Relaxed point defects in GeS (Pnma)

Each is one defect in a periodic cell, named by the atoms that it adds and removes. Nearby atoms may have rearranged, and its site needn't be the most stable one. Unless it was free, the lattice is the bulk crystal's, which may come from another functional.

One S vacancy (Ge48S47, charge +2), relaxed in r2SCAN+rVV10:
95
Lattice="0 7.2405 -5.6103 0 -7.2405 -5.6103 -24.7034 0 0" pbc="T T T"
Ge -13.856 0.914 -10.474
S -9.653 0.9 -10.475
S -1.451 0.907 -10.437
S -6.871 -0.905 -9.309
Ge -5.259 -2.713 -8.966
Ge -5.257 0.911 -8.968
S -13.651 -2.709 -8.786
S -21.864 -2.724 -8.612
S -17.412 -2.57 -8.569
S -21.813 0.902 -8.6
S -17.693 0.897 -8.621
Ge -15.313 -1.019 -8.484
Ge -15.307 2.816 -8.472
Ge -19.296 -0.911 -8.431
Ge -19.292 2.715 -8.439
Ge -23.494 -0.898 -8.273
Ge -23.494 2.709 -8.272
Ge -1.121 -2.734 -8.082
Ge -1.123 0.899 -8.073
Ge -9.364 -2.706 -8.004
Ge -9.331 0.902 -7.994
S -10.965 -4.531 -7.671
S -10.984 -0.877 -7.695
S -10.979 2.692 -7.698
S -2.697 -4.512 -7.608
S -2.663 -0.917 -7.607
S -2.661 2.728 -7.606
S -5.534 -2.709 -6.491
S -5.539 0.905 -6.491
S -5.534 4.517 -6.491
Ge -7.143 -4.52 -6.164
Ge -7.145 -0.904 -6.166
Ge -7.146 2.718 -6.166
Ge -7.14 6.334 -6.164
S -15.098 -4.605 -5.986
S -15.15 -0.935 -5.957
S -15.148 2.739 -5.984
S -15.092 6.418 -5.965
S -23.448 -4.538 -5.878
S -19.342 -4.507 -5.901
S -23.439 -0.892 -5.867
S -19.322 -0.935 -5.863
S -23.442 2.698 -5.869
S -23.447 6.345 -5.878
S -19.342 6.307 -5.914
Ge -17.637 -2.721 -5.755
S -19.316 2.748 -5.849
Ge -17.632 4.528 -5.756
Ge -21.824 -6.334 -5.664
Ge -17.718 -6.34 -5.704
Ge -21.799 0.906 -5.688
Ge -17.7 0.904 -5.686
Ge -13.492 0.895 -5.655
Ge -13.513 -2.767 -5.601
Ge -21.839 -2.713 -5.646
Ge -21.842 4.523 -5.644
Ge -13.506 4.58 -5.592
Ge -11.24 -4.56 -5.301
Ge -11.265 -0.911 -5.331
Ge -11.264 2.707 -5.332
Ge -11.243 6.356 -5.309
Ge -3.055 -4.524 -5.155
Ge -3.04 -0.903 -5.157
Ge -3.041 2.709 -5.156
Ge -3.055 6.33 -5.155
S -9.72 -2.728 -4.878
S -9.708 0.903 -4.873
S -9.72 4.538 -4.88
S -1.439 -2.714 -4.829
S -1.435 0.906 -4.812
S -1.439 4.528 -4.829
S -6.875 -4.524 -3.699
S -6.889 -0.908 -3.697
S -6.892 2.722 -3.696
Ge -5.26 -2.707 -3.356
Ge -5.276 0.912 -3.357
S -13.553 0.9 -3.277
S -13.658 -2.734 -3.181
S -17.421 -2.859 -2.964
S -21.857 -2.713 -3.001
Ge -15.184 -0.848 -2.962
S -21.66 0.911 -2.979
S -17.697 0.9 -3.009
Ge -15.186 2.655 -2.97
Ge -19.317 -0.905 -2.814
Ge -19.322 2.699 -2.82
Ge -23.449 -0.91 -2.67
Ge -23.46 2.723 -2.668
Ge -1.12 -2.705 -2.473
Ge -9.362 -2.724 -2.392
Ge -9.338 0.907 -2.399
Ge -1.145 0.896 -2.427
S -10.964 -0.893 -2.064
S -2.704 -0.923 -1.997
S -5.535 0.906 -0.881

One S vacancy (Ge48S47, charge -2), relaxed in r2SCAN+rVV10:
95
Lattice="0 7.2405 -5.6103 0 -7.2405 -5.6103 -24.7034 0 0" pbc="T T T"
S -19.144 -0.924 -10.271
S -6.853 -0.897 -9.345
S -22.007 -2.71 -9.059
S -22.009 0.898 -9.061
Ge -5.261 -2.707 -8.989
Ge -5.234 0.902 -9.01
S -13.841 0.952 -9.025
Ge -15.328 -0.857 -8.765
Ge -23.582 -0.899 -8.625
Ge -23.575 2.719 -8.629
Ge -9.431 -2.684 -8.156
Ge -1.129 -2.716 -8.204
Ge -9.389 0.906 -8.229
Ge -1.128 0.905 -8.205
S -11.037 -0.875 -7.923
S -10.992 2.722 -7.893
Ge -19.441 -0.896 -7.8
S -2.694 -0.899 -7.764
Ge -19.427 2.707 -7.808
S -2.693 2.721 -7.762
S -17.852 -2.716 -7.482
S -17.824 0.907 -7.491
S -17.832 4.517 -7.497
Ge -14.949 2.69 -7.125
S -5.531 -2.699 -6.533
S -5.51 0.917 -6.544
S -5.512 4.526 -6.542
S -15.082 -4.525 -6.308
S -15.048 -0.937 -6.314
S -23.301 -4.529 -6.237
S -23.31 -0.911 -6.238
Ge -7.154 -0.905 -6.214
S -23.306 2.71 -6.238
Ge -7.145 2.724 -6.206
S -23.311 6.332 -6.24
Ge -7.159 6.356 -6.215
Ge -7.244 -4.514 -6.133
Ge -21.686 -6.341 -5.926
Ge -21.685 -2.714 -5.923
Ge -21.688 0.903 -5.927
Ge -13.477 0.941 -5.902
Ge -21.69 4.525 -5.921
Ge -13.483 4.469 -5.926
Ge -13.503 -6.286 -5.766
Ge -13.505 -2.752 -5.783
Ge -11.357 -0.767 -5.519
Ge -11.21 2.707 -5.491
Ge -11.39 6.171 -5.535
Ge -11.117 -4.527 -5.427
Ge -3.039 -4.519 -5.296
Ge -3.036 -0.899 -5.296
Ge -3.034 2.723 -5.293
Ge -3.034 6.342 -5.293
S -9.523 -6.286 -5.068
S -9.512 -2.764 -5.067
Ge -17.514 -6.346 -4.997
S -1.411 -6.324 -4.976
Ge -17.51 -2.723 -5.001
S -1.411 -2.708 -4.977
Ge -17.531 0.916 -4.99
S -9.627 0.914 -5.047
S -1.409 0.915 -4.976
Ge -17.536 4.502 -4.996
S -9.636 4.525 -5.047
S -1.406 4.533 -4.975
S -19.175 -4.532 -4.664
S -19.137 -0.895 -4.664
S -19.195 2.713 -4.648
S -6.819 -4.521 -3.705
S -6.846 -0.9 -3.734
S -6.854 2.721 -3.725
S -22.006 -2.711 -3.45
S -13.777 0.968 -3.52
S -13.774 4.465 -3.533
S -13.83 -2.747 -3.44
Ge -5.235 -2.699 -3.396
S -22.003 0.9 -3.449
Ge -5.254 0.917 -3.375
Ge -15.326 -0.956 -3.164
Ge -15.369 2.72 -3.139
Ge -23.579 -0.9 -3.017
Ge -23.574 2.719 -3.017
Ge -9.388 -2.711 -2.615
Ge -1.127 -2.713 -2.595
Ge -1.131 0.905 -2.594
Ge -9.425 0.888 -2.538
S -11.032 -0.917 -2.315
Ge -19.445 -0.925 -2.193
S -2.694 -0.901 -2.152
Ge -19.462 2.71 -2.176
S -11.004 2.722 -2.24
S -2.703 2.72 -2.151
S -17.856 0.901 -1.869
S -5.53 0.898 -0.923
S -15.039 -0.888 -0.709

One S vacancy (Ge48S47, charge +1, atomic moments summing to 0.6 μB), relaxed in r2SCAN+rVV10:
95
Lattice="0 7.2405 -5.6103 0 -7.2405 -5.6103 -24.7034 0 0" pbc="T T T"
S -9.658 0.901 -10.451
S -1.465 0.908 -10.402
S -6.863 -0.906 -9.29
Ge -5.249 -2.71 -8.952
Ge -5.251 0.911 -8.948
S -13.601 -2.699 -8.8
S -17.7 0.9 -8.688
S -21.915 -2.72 -8.616
S -17.487 -2.634 -8.64
Ge -15.228 -0.959 -8.567
S -21.876 0.901 -8.611
Ge -15.216 2.741 -8.558
Ge -19.304 -0.921 -8.474
Ge -19.301 2.729 -8.487
Ge -23.532 -0.899 -8.281
Ge -23.527 2.708 -8.279
Ge -9.362 -2.714 -7.993
Ge -1.132 -2.723 -8.04
Ge -9.321 0.9 -7.984
Ge -1.133 0.904 -8.04
S -10.958 -4.537 -7.654
S -10.968 -0.874 -7.683
S -10.957 2.689 -7.684
S -2.692 -4.519 -7.577
S -2.684 -0.908 -7.577
S -2.684 2.722 -7.576
S -5.539 -2.714 -6.479
S -5.543 0.905 -6.477
S -5.541 4.522 -6.478
Ge -7.148 -4.523 -6.147
Ge -7.148 -0.905 -6.148
Ge -7.152 2.717 -6.146
Ge -7.146 6.335 -6.148
S -15.065 -4.597 -5.965
S -15.11 -0.921 -5.972
S -15.1 2.718 -5.997
S -19.321 6.318 -5.951
S -23.495 -4.535 -5.876
S -19.319 -4.514 -5.942
S -23.491 -0.9 -5.869
S -19.311 -0.927 -5.92
S -23.495 2.706 -5.87
S -19.306 2.741 -5.911
S -23.493 6.341 -5.877
S -15.061 6.406 -5.942
Ge -17.63 -2.717 -5.774
Ge -17.628 4.532 -5.78
Ge -21.869 -6.334 -5.667
Ge -17.683 -6.337 -5.733
Ge -21.863 0.908 -5.67
Ge -17.679 0.907 -5.736
Ge -13.481 -2.751 -5.614
Ge -21.877 -2.716 -5.648
Ge -13.474 0.893 -5.632
Ge -21.878 4.524 -5.646
Ge -13.472 4.556 -5.606
Ge -11.237 -4.56 -5.282
Ge -11.236 -0.913 -5.312
Ge -11.23 2.706 -5.311
Ge -11.237 6.356 -5.285
Ge -3.062 -4.523 -5.127
Ge -3.061 -0.904 -5.128
Ge -3.059 2.716 -5.127
Ge -3.066 6.333 -5.125
Ge -13.694 -6.328 -4.951
S -9.69 -2.706 -4.857
S -9.688 4.513 -4.857
S -1.462 -2.711 -4.791
S -9.685 0.901 -4.846
S -1.462 0.908 -4.788
S -1.462 4.53 -4.79
S -6.864 -4.523 -3.68
S -6.866 -0.905 -3.677
S -6.869 2.718 -3.675
Ge -5.25 -2.709 -3.34
S -13.548 0.893 -3.259
Ge -5.255 0.912 -3.338
S -13.606 -2.749 -3.195
S -17.663 0.905 -3.072
S -17.506 -2.786 -3.032
S -21.905 -2.715 -3.006
Ge -15.162 -0.872 -2.95
S -21.82 0.909 -2.999
Ge -15.162 2.664 -2.966
Ge -19.289 -0.924 -2.858
Ge -19.277 2.737 -2.865
Ge -23.506 -0.904 -2.678
Ge -23.515 2.712 -2.674
Ge -9.355 -2.717 -2.385
Ge -1.133 -2.714 -2.43
Ge -9.334 0.904 -2.381
Ge -1.14 0.9 -2.418
S -10.952 -0.893 -2.043
S -2.697 -0.911 -1.964
S -5.541 0.905 -0.866

One S vacancy (Ge48S47, charge -1, atomic moments summing to 0.6 μB), loosely relaxed in r2SCAN+rVV10:
95
Lattice="0 7.2405 -5.6103 0 -7.2405 -5.6103 -24.7034 0 0" pbc="T T T"
S -19.133 -0.924 -10.259
S -6.861 -0.901 -9.375
S -21.99 -2.71 -9.053
S -21.998 0.897 -9.054
Ge -5.267 -2.713 -9.027
Ge -5.245 0.903 -9.038
S -13.852 0.955 -9.009
Ge -15.346 -0.846 -8.748
Ge -23.576 -0.904 -8.613
Ge -23.568 2.72 -8.615
Ge -9.429 -2.684 -8.152
Ge -1.128 -2.72 -8.212
Ge -9.403 0.902 -8.216
Ge -1.128 0.904 -8.213
S -11.044 -0.88 -7.911
S -11.003 2.719 -7.888
Ge -19.4 -0.885 -7.788
S -2.697 -0.904 -7.765
Ge -19.414 2.712 -7.793
S -2.7 2.718 -7.767
S -17.819 -2.711 -7.468
S -17.78 0.933 -7.47
S -17.795 4.508 -7.479
Ge -14.94 2.7 -7.109
S -5.555 -2.723 -6.569
S -5.537 0.902 -6.575
S -5.539 4.529 -6.578
S -15.021 -4.528 -6.305
S -15.015 -0.938 -6.301
S -23.293 -4.529 -6.229
Ge -7.22 -4.519 -6.197
S -23.306 -0.909 -6.228
Ge -7.174 -0.91 -6.24
S -23.293 2.71 -6.231
Ge -7.161 2.718 -6.236
S -23.305 6.333 -6.229
Ge -7.17 6.353 -6.243
Ge -21.68 -6.34 -5.909
Ge -21.682 -2.712 -5.907
Ge -21.682 0.9 -5.913
Ge -13.492 0.904 -5.9
Ge -21.683 4.528 -5.909
Ge -13.517 4.541 -5.911
Ge -13.469 -6.271 -5.715
Ge -13.466 -2.762 -5.746
Ge -11.162 -4.526 -5.46
Ge -11.353 -0.787 -5.529
Ge -11.24 2.701 -5.49
Ge -11.351 6.216 -5.545
Ge -3.034 -4.524 -5.305
Ge -3.033 -0.905 -5.301
Ge -3.034 2.718 -5.303
Ge -3.032 6.339 -5.302
Ge -17.519 -6.343 -4.976
S -9.629 -6.341 -5.043
S -1.41 -6.328 -4.98
S -9.594 -2.75 -5.039
Ge -17.513 -2.714 -4.98
S -1.41 -2.712 -4.981
Ge -17.526 0.92 -4.968
S -9.65 0.905 -5.033
S -1.413 0.909 -4.98
Ge -17.53 4.503 -4.978
S -9.657 4.543 -5.027
S -1.411 4.53 -4.979
S -19.126 -0.889 -4.653
S -19.163 -4.526 -4.649
S -19.179 2.716 -4.64
S -6.849 -4.53 -3.751
S -6.861 -0.903 -3.763
S -6.875 2.717 -3.761
S -13.793 0.965 -3.533
S -13.793 4.483 -3.541
S -21.995 -2.709 -3.446
S -13.823 -2.74 -3.427
Ge -5.25 -2.707 -3.429
S -21.989 0.899 -3.442
Ge -5.262 0.917 -3.411
Ge -15.334 -0.96 -3.163
Ge -15.368 2.72 -3.126
Ge -23.573 -0.899 -3.004
Ge -23.565 2.72 -3.005
Ge -9.39 -2.724 -2.607
Ge -1.127 -2.717 -2.604
Ge -1.13 0.905 -2.602
Ge -9.416 0.888 -2.549
S -11.028 -0.918 -2.304
S -11.012 2.717 -2.251
Ge -19.414 -0.926 -2.18
S -2.698 -0.901 -2.156
Ge -19.437 2.715 -2.171
S -2.703 2.718 -2.155
S -17.828 0.905 -1.855
S -5.544 0.914 -0.958
S -15.009 -0.873 -0.701

One Ge vacancy (Ge47S48, charge -2), loosely relaxed in r2SCAN+rVV10:
95
Lattice="0 7.2405 -5.6103 0 -7.2405 -5.6103 -24.7034 0 0" pbc="T T T"
S -19.335 -0.989 -10.253
S -6.829 -0.905 -9.419
Ge -5.211 -2.71 -9.081
Ge -5.214 0.91 -9.081
S -22.04 -2.746 -9.005
S -13.779 -2.709 -9.034
S -21.994 0.904 -9.006
S -13.748 0.901 -9.037
Ge -15.408 -0.9 -8.723
Ge -15.409 2.713 -8.721
Ge -23.557 -0.908 -8.547
Ge -23.556 2.726 -8.542
Ge -1.102 -2.719 -8.212
Ge -1.098 0.903 -8.215
Ge -9.378 -2.713 -8.129
Ge -9.373 0.906 -8.131
Ge -19.483 -0.939 -7.866
Ge -19.481 2.739 -7.869
S -10.984 -0.899 -7.812
S -2.703 -0.899 -7.783
S -10.981 2.72 -7.813
S -2.703 2.715 -7.782
S -17.909 0.9 -7.512
S -17.814 -2.739 -7.442
S -17.811 4.542 -7.448
S -5.525 -2.713 -6.612
S -5.524 0.905 -6.613
S -5.526 4.524 -6.611
Ge -7.134 -4.523 -6.281
S -15.037 -0.911 -6.265
Ge -7.137 -0.902 -6.277
S -15.035 2.715 -6.265
Ge -7.137 2.717 -6.279
Ge -7.136 6.339 -6.277
S -23.226 -4.536 -6.177
S -15.046 -4.538 -6.244
S -23.299 -0.914 -6.2
S -23.297 2.719 -6.197
S -23.222 6.338 -6.178
S -15.044 6.34 -6.241
Ge -21.558 -6.333 -5.853
Ge -21.695 0.908 -5.897
Ge -13.495 -6.334 -5.79
Ge -21.576 -2.726 -5.828
Ge -13.501 -2.734 -5.793
Ge -13.501 0.906 -5.792
Ge -21.564 4.543 -5.823
Ge -13.499 4.547 -5.79
Ge -11.251 -4.533 -5.421
Ge -11.256 -0.914 -5.415
Ge -11.254 2.71 -5.416
Ge -11.25 6.33 -5.419
Ge -2.97 -4.526 -5.317
Ge -2.966 -0.906 -5.315
Ge -2.967 2.717 -5.315
Ge -2.966 6.336 -5.315
S -9.653 -6.337 -4.985
S -1.359 -6.331 -5.008
S -9.655 -2.715 -4.985
S -1.359 -2.716 -5.002
Ge -17.632 0.901 -5.022
S -9.659 0.904 -4.985
S -1.362 0.909 -4.996
S -9.654 4.524 -4.985
S -1.358 4.532 -5.001
Ge -17.717 -2.778 -4.932
Ge -17.721 4.586 -4.933
S -19.233 -0.869 -4.662
S -19.23 2.678 -4.661
S -19.328 -4.447 -4.642
S -6.831 -4.524 -3.811
S -6.827 -0.903 -3.809
S -6.827 2.716 -3.811
Ge -5.213 -2.713 -3.47
Ge -5.212 0.91 -3.474
S -22.042 -2.686 -3.397
S -13.776 -2.731 -3.426
S -22.049 0.904 -3.424
S -13.8 0.902 -3.427
Ge -15.433 -0.901 -3.097
Ge -15.437 2.71 -3.099
Ge -23.569 -0.899 -2.917
Ge -23.567 2.716 -2.917
Ge -1.103 -2.715 -2.603
Ge -1.107 0.903 -2.593
Ge -9.377 -2.71 -2.519
Ge -9.374 0.906 -2.52
S -10.986 -0.897 -2.205
S -2.71 -0.911 -2.175
S -10.984 2.717 -2.206
S -2.709 2.728 -2.175
Ge -19.314 -0.799 -2.136
Ge -19.315 2.597 -2.134
S -17.708 0.9 -1.921
S -5.522 0.904 -1.005

One Ge vacancy (Ge47S48, charge -1, atomic moments summing to 0.7 μB), loosely relaxed in r2SCAN+rVV10:
95
Lattice="0 7.2405 -5.6103 0 -7.2405 -5.6103 -24.7034 0 0" pbc="T T T"
S -19.361 -0.987 -10.305
S -6.823 -0.905 -9.404
Ge -5.208 -2.709 -9.065
Ge -5.211 0.911 -9.068
S -13.774 -2.713 -9.043
S -13.753 0.905 -9.048
S -22.012 -2.742 -8.936
S -21.97 0.905 -8.947
Ge -15.4 -0.9 -8.73
Ge -15.403 2.714 -8.73
Ge -23.538 -0.91 -8.481
Ge -23.539 2.724 -8.482
Ge -1.092 -2.719 -8.229
Ge -1.089 0.902 -8.227
Ge -9.379 -2.71 -8.138
Ge -9.375 0.908 -8.137
Ge -19.476 -0.933 -7.916
Ge -19.473 2.736 -7.925
S -10.991 -0.898 -7.828
S -2.683 -0.906 -7.776
S -10.989 2.718 -7.83
S -2.682 2.715 -7.774
S -17.913 0.902 -7.577
S -17.818 -2.735 -7.502
S -17.814 4.541 -7.506
S -5.506 -2.714 -6.597
S -5.502 0.904 -6.599
S -5.506 4.527 -6.598
S -15.054 -4.535 -6.253
Ge -7.121 -4.523 -6.264
S -15.042 -0.911 -6.277
Ge -7.121 -0.902 -6.262
S -15.041 2.711 -6.277
Ge -7.119 2.717 -6.264
S -15.054 6.338 -6.251
Ge -7.121 6.338 -6.262
S -23.257 -4.533 -6.114
S -23.327 -0.913 -6.131
S -23.325 2.717 -6.133
S -23.251 6.335 -6.113
Ge -21.719 0.907 -5.858
Ge -21.589 -6.332 -5.812
Ge -13.498 -6.331 -5.8
Ge -21.598 -2.728 -5.781
Ge -13.5 -2.728 -5.797
Ge -13.5 0.906 -5.796
Ge -21.583 4.548 -5.777
Ge -13.5 4.545 -5.798
Ge -11.248 -4.534 -5.448
Ge -11.25 -0.914 -5.435
Ge -11.251 2.709 -5.439
Ge -11.246 6.33 -5.443
Ge -2.979 -4.53 -5.313
Ge -2.977 -0.912 -5.312
Ge -2.979 2.717 -5.311
Ge -2.975 6.335 -5.311
Ge -17.653 0.902 -5.058
S -9.656 -6.335 -4.992
S -1.361 -6.332 -5.006
Ge -17.744 -2.772 -4.977
S -9.657 -2.717 -4.995
S -1.363 -2.719 -5.001
S -9.657 0.905 -4.994
S -1.369 0.908 -4.997
S -9.656 4.527 -4.995
S -1.361 4.531 -5.001
Ge -17.745 4.585 -4.974
S -19.348 -4.45 -4.7
S -19.268 -0.87 -4.715
S -19.261 2.681 -4.72
S -6.824 -4.524 -3.795
S -6.824 -0.905 -3.793
S -6.823 2.717 -3.794
Ge -5.209 -2.711 -3.455
Ge -5.212 0.911 -3.459
S -13.774 -2.722 -3.433
S -22.013 0.905 -3.359
S -13.796 0.902 -3.432
S -22.012 -2.693 -3.33
Ge -15.424 -0.903 -3.098
Ge -15.423 2.714 -3.099
Ge -23.542 -0.9 -2.858
Ge -23.545 2.714 -2.861
Ge -1.091 -2.718 -2.619
Ge -1.094 0.902 -2.613
Ge -9.379 -2.712 -2.528
Ge -9.371 0.909 -2.529
S -10.988 -0.897 -2.223
S -2.685 -0.91 -2.166
Ge -19.327 -0.812 -2.187
Ge -19.329 2.609 -2.191
S -10.988 2.718 -2.226
S -2.686 2.72 -2.166
S -17.74 0.901 -1.987
S -5.504 0.905 -0.99

One interstitial S atom (Ge48S49, charge -2), relaxed in r2SCAN+rVV10:
97
Lattice="0 7.2405 -5.6103 0 -7.2405 -5.6103 -24.7034 0 0" pbc="T T T"
S -23.244 -0.847 -10.25
Ge -21.683 1.061 -10.321
S -6.867 -0.98 -9.654
Ge -5.294 0.845 -9.323
S -13.64 0.896 -9.342
Ge -15.296 -0.915 -9.03
Ge -15.271 2.695 -9.047
Ge -1.441 -2.681 -8.473
Ge -9.346 -2.773 -8.399
Ge -9.354 0.849 -8.394
Ge -1.417 0.799 -8.389
S -2.945 2.67 -8.162
S -3.351 -1.215 -8.128
S -10.965 -0.96 -8.086
S -10.954 2.661 -8.081
S -17.433 -2.764 -8.021
S -17.729 0.928 -8.04
Ge -19.326 2.802 -7.99
Ge -19.505 -0.805 -7.793
S -24.14 1.791 -7.701
S -21.617 4.655 -7.481
S -21.708 -2.727 -7.442
Ge -23.41 -4.395 -7.165
Ge -23.262 -0.642 -7.223
S -21.317 0.784 -7.151
S -5.66 0.833 -6.858
S -5.636 4.441 -6.862
S -5.759 -2.871 -6.82
S -14.985 -0.911 -6.561
S -15.005 2.688 -6.572
Ge -23.868 3.76 -6.632
Ge -7.329 -4.659 -6.517
S -14.943 -4.58 -6.549
Ge -7.285 -0.984 -6.52
Ge -7.269 2.648 -6.488
Ge -13.391 -6.368 -6.091
Ge -13.412 -2.748 -6.104
Ge -13.429 0.883 -6.077
Ge -13.439 4.499 -6.091
Ge -11.235 -4.577 -5.716
Ge -3.12 -4.64 -5.688
Ge -3.358 -1.055 -5.652
Ge -11.255 -0.956 -5.715
Ge -3.299 2.6 -5.669
Ge -11.244 2.667 -5.706
Ge -11.249 6.274 -5.711
Ge -3.126 6.359 -5.662
Ge -17.359 -2.746 -5.582
Ge -17.453 0.949 -5.57
Ge -17.482 -6.309 -5.512
S -19.092 -4.496 -5.478
S -19.143 2.76 -5.464
Ge -17.532 4.602 -5.528
S -19.167 6.414 -5.479
S -1.447 -6.371 -5.432
S -1.601 -2.746 -5.427
S -18.989 -0.957 -5.42
S -1.729 0.758 -5.423
S -9.702 0.833 -5.257
S -1.675 4.428 -5.306
S -9.695 -6.397 -5.239
S -9.676 -2.766 -5.242
S -9.667 4.481 -5.245
S -23.285 -4.329 -4.805
Ge -21.498 0.921 -4.698
S -23.29 -0.789 -4.643
S -23.083 2.766 -4.614
Ge -21.668 -2.59 -4.496
Ge -21.537 4.619 -4.364
S -6.962 -4.61 -4.06
S -6.96 -0.992 -4.066
S -7.04 2.581 -4.066
Ge -5.396 0.86 -3.756
S -13.644 -2.761 -3.738
Ge -5.345 -2.795 -3.731
S -13.636 0.869 -3.727
S -13.688 4.514 -3.725
Ge -5.232 4.47 -3.596
Ge -15.255 -0.911 -3.433
Ge -15.346 2.712 -3.377
Ge -1.361 -2.783 -2.986
Ge -1.283 0.832 -2.924
Ge -9.349 -2.77 -2.774
Ge -9.35 0.847 -2.8
S -2.889 2.633 -2.555
S -10.971 -0.972 -2.467
S -2.923 -0.95 -2.521
S -10.954 2.669 -2.483
S -17.648 -2.648 -2.399
S -17.535 0.908 -2.423
Ge -19.122 2.77 -2.404
Ge -19.328 -0.841 -2.348
Ge -23.294 -0.816 -1.582
S -21.721 1.055 -1.599
S -5.649 0.84 -1.28
S -14.962 -0.927 -0.96
Ge -7.207 -0.995 -0.886

One interstitial Ge atom (Ge49S48, charge +4), loosely relaxed in r2SCAN+rVV10:
97
Lattice="0 7.2405 -5.6103 0 -7.2405 -5.6103 -24.7034 0 0" pbc="T T T"
S -19.182 -0.915 -10.258
S -6.944 -0.887 -9.351
Ge -5.344 -2.687 -9.051
S -22.013 -2.746 -9.041
S -13.698 -2.714 -9.006
S -21.82 0.821 -9.015
S -13.704 0.902 -8.999
Ge -5.327 0.908 -9.037
Ge -15.306 -0.91 -8.695
Ge -15.306 2.711 -8.696
Ge -23.555 -0.929 -8.568
Ge -23.041 2.713 -8.584
Ge -9.385 -2.717 -8.175
Ge -1.259 -2.7 -8.207
Ge -9.385 0.911 -8.167
Ge -1.26 0.907 -8.002
S -10.98 -0.905 -7.864
S -10.991 2.716 -7.86
Ge -19.361 -0.932 -7.779
S -2.816 -0.857 -7.812
Ge -19.368 2.712 -7.795
S -2.861 2.714 -7.749
S -17.759 -2.719 -7.472
S -17.795 0.886 -7.467
S -17.793 4.539 -7.472
S -5.56 -2.71 -6.587
S -5.541 0.884 -6.539
S -5.537 4.552 -6.539
S -23.074 -4.53 -6.346
S -23.323 2.714 -6.316
S -15.03 -4.525 -6.224
Ge -7.207 -4.52 -6.223
S -23.182 -0.939 -6.185
S -15.022 -0.912 -6.22
Ge -7.219 -0.908 -6.215
S -15.048 2.712 -6.218
Ge -7.167 2.721 -6.193
S -15.027 6.34 -6.221
S -23.183 6.36 -6.184
Ge -7.217 6.351 -6.217
Ge -21.401 -6.496 -5.9
Ge -21.396 -2.556 -5.897
Ge -21.594 0.898 -5.867
Ge -21.588 4.533 -5.868
Ge -13.459 -6.335 -5.753
Ge -13.456 -2.709 -5.752
Ge -13.462 0.906 -5.764
Ge -13.463 4.532 -5.769
Ge -11.227 -4.529 -5.503
Ge -11.215 -0.906 -5.496
Ge -11.238 2.711 -5.489
Ge -11.212 6.331 -5.496
Ge -3.34 -4.52 -5.395
Ge -3.278 -0.741 -5.395
Ge -3.289 6.167 -5.395
Ge -3.219 2.714 -5.303
Ge -17.489 -6.348 -4.985
S -9.642 -6.331 -5.043
Ge -17.489 -2.716 -4.989
S -9.642 -2.718 -5.047
S -1.527 -2.724 -4.95
Ge -17.514 0.902 -4.987
S -9.634 0.914 -5.047
S -1.563 0.908 -5.02
Ge -17.509 4.515 -4.995
S -9.631 4.517 -5.049
S -1.565 4.529 -5.021
S -1.525 -6.312 -4.945
Ge -0.053 -4.519 -4.844
S -19.107 -4.529 -4.652
S -19.126 2.712 -4.654
S -19.188 -0.904 -4.647
S -6.921 -4.527 -3.731
S -6.936 -0.925 -3.737
S -6.901 2.712 -3.732
S -13.705 -2.724 -3.388
Ge -5.324 -2.716 -3.424
S -21.821 -2.635 -3.408
S -22.016 0.93 -3.43
S -13.698 0.894 -3.393
Ge -5.338 0.879 -3.438
Ge -23.611 2.718 -3.198
Ge -15.307 -0.904 -3.085
Ge -15.291 2.713 -3.092
Ge -23.558 -0.876 -2.956
Ge -9.388 -2.72 -2.556
Ge -9.381 0.909 -2.563
Ge -1.256 0.885 -2.594
Ge -1.263 -2.714 -2.377
S -10.979 -0.896 -2.254
S -10.987 2.716 -2.257
Ge -19.363 -0.891 -2.169
S -2.821 -0.947 -2.199
Ge -19.353 2.712 -2.184
S -2.818 2.717 -2.194
S -17.764 0.901 -1.861
S -5.555 0.906 -0.973
